Relaxed structures from a DFT study of interstitial Cl in amorphous Ga-Zn oxide (Ga:Zn = 2:1)

They can include metastable forms and reference structures, such as a clean host or a free molecule. Learned potentials proposed many of the starting structures, and made any amorphous part.

A periodic cell (ClGa48O96Zn24, charge -1), relaxed in r2SCAN:
169
Lattice="12.835 0 0 0 12.835 0 0 0 12.835" pbc="T T T"
O 1.143 0.002 0.032
Ga 4.959 2.212 0.019
Ga 9.155 8.025 0.082
O 1.42 9.997 0.238
Ga 10.935 3.243 0.289
O 9.235 3.705 0.433
O 3.741 8.251 0.393
O 6.703 2.547 0.483
O 8.982 0.319 0.625
O 2.942 5.433 0.632
O 9.371 9.85 0.647
O 11.587 12.128 0.555
Ga 1.851 1.523 0.71
O 5.632 5.94 0.856
O 10.844 7.281 0.875
Ga 3.26 9.955 0.862
O 0.711 7.075 1.076
Ga 0.287 11.216 1.131
O 3.592 1.786 1.162
Ga 7.559 1.176 1.497
Ga 4.062 6.81 1.474
O 8.523 7.029 1.56
O 6.203 12.811 1.591
O 12.052 9.817 1.936
Zn 10.632 0.412 1.963
O 11.116 2.501 2.017
Zn 1.587 5.539 1.959
Ga 6.861 6.601 2.053
Ga 0.08 8.245 2.328
Ga 10.254 10.043 2.274
O 1.074 1.722 2.45
Ga 10.138 6.928 2.623
O 5.534 7.821 2.565
O 3.664 10.564 2.573
O 0.065 4.776 2.756
O 1.088 11.658 2.78
O 8.144 2.18 2.895
Ga 12.653 2.998 2.946
O 4.987 3.83 2.862
O 9.847 11.685 2.946
Zn 5.046 12.035 2.939
Zn 3.721 2.329 3.037
Zn 9.594 3.443 3.061
O 3.153 6.321 3.092
O 1.571 8.687 3.327
Zn 6.771 3.493 3.364
O 7.257 5.442 3.448
O 9.606 8.686 3.36
O 10.229 5.275 3.546
O 11.85 7.309 3.494
Ga 0.587 0.339 3.683
Ga 2.171 10.383 3.686
O 11.603 0.588 3.893
O 4.495 0.799 3.875
Ga 5.676 9.007 3.941
Ga 4.081 4.938 3.981
O 6.178 10.782 3.993
O 2.741 3.641 4.179
Ga 12.143 5.694 4.337
Zn 2.083 7.289 4.549
Ga 10.207 12.046 4.721
O 12.621 3.083 4.809
O 7.099 8.063 4.852
Ga 8.741 8.952 4.965
O 9.657 3.096 5.133
Ga 6.794 6.194 5.057
O 6.661 2.799 5.215
O 1.013 5.68 5.2
O 4.356 9.016 5.197
O 1.369 0.576 5.298
Ga 5.446 1.374 5.326
O 4.995 5.874 5.308
O 8.707 10.783 5.315
Ga 1.384 3.825 5.369
Zn 9.669 4.983 5.538
O 2.186 10.646 5.456
Zn 11.235 1.899 5.581
Ga 6.986 11.356 5.57
O 9.525 0.606 5.825
Ga 8.237 2.041 5.845
O 11.497 11.314 5.777
O 6.863 0.326 5.955
O 11.309 5.802 6.073
Ga 2.912 0.667 6.304
O 7.979 5.538 6.285
Ga 3.986 10.518 6.265
O 4.312 12.328 6.293
O 4.087 2.121 6.367
O 2.511 7.372 6.429
Zn 4.425 7.488 6.408
O 9.589 8.416 6.455
O 12.62 8.564 6.588
Zn 0.183 12.35 6.584
Zn 11.062 9.715 6.753
Zn 1.494 9.306 6.895
O 6.025 10.57 7.017
O 1.855 3.92 7.133
O 11.893 1.025 7.272
Ga 1.952 5.807 7.313
Ga 11.999 7.004 7.297
Zn 10.04 12.783 7.58
O 8.136 2.869 7.659
O 3.098 10.07 7.836
O 2.007 0.475 7.917
Ga 7.519 4.654 7.879
Zn 9.04 7.347 7.882
O 5.56 7.492 7.93
Zn 5.846 12.435 7.87
Zn 4.783 2.982 7.953
O 0.523 11.043 8.049
O 5.725 4.605 8.296
O 0.521 6.339 8.376
Zn 6.058 9.263 8.474
O 10.442 10.971 8.463
Zn 1.901 2.465 8.561
O 10.857 7.659 8.608
O 7.964 12.517 8.553
O 6.006 1.451 8.74
Ga 2.331 11.591 8.668
O 3.046 6.02 8.815
O 8.201 6.037 8.9
Ga 7.918 1.56 9.027
Ga 4.867 6.122 8.956
Ga 11.829 1.468 9.069
O 10.006 1.233 9.163
O 4.249 12.205 9.273
O 3.575 2.522 9.45
Ga 12.084 11.066 9.378
O 7.796 9.636 9.523
Ga 8.821 11.156 9.477
O 0.343 2.496 9.694
Ga 4.571 1.085 9.927
Cl 10.925 4.38 9.981
Ga 1.46 6.552 10.008
O 12.262 12.723 10.199
Ga 11.339 7.941 10.322
O 5.211 9.36 10.375
O 2.056 11.009 10.418
O 12.288 9.624 10.545
O 2.205 8.124 10.647
Zn 8.23 6.495 10.749
Zn 4.018 10.913 10.71
O 8.095 1.988 10.838
O 1.57 4.893 10.819
O 4.955 6.419 10.775
O 9.583 11.795 11.049
Zn 9.713 0.948 11.15
Ga 0.091 3.748 11.052
O 12.653 6.952 11.115
O 9.813 7.603 11.226
Ga 6.887 9.416 11.18
Ga 1.235 9.577 11.218
Zn 4.043 8.034 11.304
O 7.305 4.874 11.42
O 5.044 0.838 11.659
O 4.511 3.764 11.92
Ga 12.374 0.28 12.002
O 11.358 1.843 11.952
Ga 5.633 5.265 12
O 7.425 7.909 12.026
Ga 7.932 3.307 12.092
Ga 2.725 4.251 12.111
O 7.13 10.99 12.102
O 1.482 2.885 12.378
O 4.152 11.036 12.591
O 12.181 4.529 12.683
Ga 8.823 11.443 12.691
Zn 5.681 12.124 12.724
Ga 12.22 6.407 12.83

A periodic cell (ClGa48O96Zn24, charge -1), relaxed in HSE06:
169
Lattice="12.835 0 0 0 12.835 0 0 0 12.835" pbc="T T T"
O 1.143 0.016 0.032
Ga 4.954 2.212 0.013
Ga 9.154 8.03 0.077
O 1.418 10.009 0.229
Ga 10.939 3.239 0.284
O 9.242 3.699 0.411
O 3.739 8.257 0.404
O 6.702 2.534 0.464
O 2.941 5.444 0.637
O 9.372 9.852 0.646
O 11.599 12.134 0.555
O 8.971 0.304 0.651
Ga 1.852 1.529 0.712
O 5.63 5.952 0.857
O 10.829 7.264 0.867
Ga 3.256 9.963 0.854
O 0.691 7.072 1.075
Ga 0.282 11.212 1.13
O 3.589 1.802 1.16
Ga 7.552 1.178 1.497
Ga 4.062 6.816 1.478
O 8.515 7.046 1.559
O 6.193 12.82 1.592
O 12.045 9.809 1.918
Zn 10.631 0.401 1.965
O 11.123 2.508 2.014
Zn 1.584 5.555 1.965
Ga 6.86 6.608 2.052
Ga 0.072 8.245 2.323
Ga 10.252 10.037 2.272
O 1.071 1.718 2.449
Ga 10.128 6.928 2.614
O 5.539 7.825 2.57
O 3.638 10.578 2.562
O 0.065 4.768 2.757
O 1.065 11.652 2.783
O 8.139 2.197 2.876
Ga 12.657 2.996 2.947
O 4.989 3.836 2.87
Zn 5.044 12.036 2.944
Zn 3.729 2.336 3.039
O 9.864 11.672 2.956
Zn 9.607 3.436 3.061
O 3.16 6.325 3.093
O 1.554 8.683 3.328
Zn 6.771 3.5 3.372
O 7.259 5.449 3.442
O 9.605 8.685 3.359
O 10.227 5.281 3.545
O 11.837 7.312 3.477
Ga 0.581 0.339 3.681
Ga 2.155 10.379 3.674
O 11.603 0.59 3.893
O 4.5 0.805 3.879
Ga 5.685 8.999 3.949
Ga 4.086 4.944 3.981
O 6.169 10.774 3.996
O 2.752 3.653 4.194
Ga 12.129 5.705 4.321
Zn 2.074 7.284 4.549
Ga 10.193 12.044 4.728
O 12.646 3.064 4.806
O 7.111 8.059 4.849
Ga 6.806 6.194 5.05
Ga 8.745 8.954 4.963
O 9.665 3.092 5.135
O 6.672 2.776 5.211
O 0.99 5.691 5.173
O 4.376 9.008 5.21
O 1.376 0.537 5.29
Ga 5.45 1.365 5.329
O 5.013 5.872 5.299
O 8.691 10.781 5.302
Ga 1.381 3.856 5.36
O 2.194 10.613 5.442
Zn 9.678 4.978 5.539
Zn 11.243 1.895 5.577
Ga 6.974 11.347 5.572
O 9.514 0.606 5.824
O 11.477 11.32 5.788
Ga 8.247 2.046 5.851
O 6.849 0.309 5.966
O 11.311 5.812 6.069
Ga 2.914 0.658 6.296
O 7.98 5.528 6.279
Ga 3.98 10.508 6.261
O 4.302 12.312 6.28
O 4.095 2.101 6.375
O 2.523 7.338 6.426
Zn 4.436 7.473 6.407
O 9.584 8.427 6.456
O 12.623 8.56 6.6
Zn 0.172 12.354 6.586
Zn 11.066 9.711 6.753
Zn 1.493 9.309 6.89
O 6.024 10.57 7.024
O 1.86 3.936 7.122
O 11.892 1.03 7.276
Ga 1.974 5.804 7.342
Ga 12.014 6.996 7.298
Zn 10.038 12.791 7.585
O 8.128 2.869 7.66
O 3.09 10.076 7.831
O 2.013 0.474 7.907
Ga 7.518 4.658 7.876
Zn 9.063 7.34 7.884
O 5.552 7.491 7.944
Zn 5.837 12.44 7.856
Zn 4.794 2.975 7.959
O 0.518 11.052 8.052
O 5.728 4.61 8.293
O 0.536 6.344 8.38
Zn 6.055 9.263 8.482
O 10.443 10.978 8.479
Zn 1.906 2.463 8.557
O 10.873 7.648 8.608
O 7.984 12.529 8.556
O 6.008 1.443 8.748
Ga 2.327 11.594 8.661
O 3.054 6.021 8.838
O 8.21 6.03 8.896
Ga 7.915 1.561 9.026
Ga 4.874 6.12 8.968
Ga 11.837 1.472 9.071
O 10.018 1.249 9.159
O 4.245 12.209 9.269
O 3.581 2.513 9.444
Ga 12.086 11.071 9.381
O 7.788 9.66 9.534
Ga 8.823 11.166 9.482
O 0.352 2.491 9.7
Ga 4.571 1.079 9.926
Cl 10.955 4.369 9.962
Ga 1.457 6.555 10.021
O 12.255 12.723 10.205
Ga 11.34 7.942 10.321
O 5.21 9.358 10.386
O 2.051 11.005 10.405
O 12.292 9.623 10.537
Zn 8.234 6.487 10.749
O 2.2 8.123 10.661
Zn 4.01 10.91 10.7
O 8.102 1.996 10.828
O 1.573 4.9 10.832
O 4.96 6.414 10.784
Ga 0.101 3.752 11.049
Zn 9.72 0.953 11.131
O 12.647 6.954 11.116
O 9.564 11.805 11.058
O 9.817 7.605 11.224
Ga 6.885 9.425 11.185
Ga 1.233 9.58 11.214
Zn 4.043 8.027 11.313
O 7.3 4.873 11.433
O 5.033 0.84 11.657
O 4.504 3.771 11.934
Ga 12.379 0.284 12.004
O 11.356 1.835 11.958
Ga 5.631 5.264 12.01
O 7.437 7.918 12.014
Ga 7.931 3.304 12.087
Ga 2.722 4.26 12.127
O 7.126 10.985 12.12
O 1.482 2.896 12.389
O 4.15 11.032 12.581
O 12.171 4.528 12.669
Ga 8.814 11.444 12.698
Zn 5.674 12.125 12.729
Ga 12.209 6.402 12.825
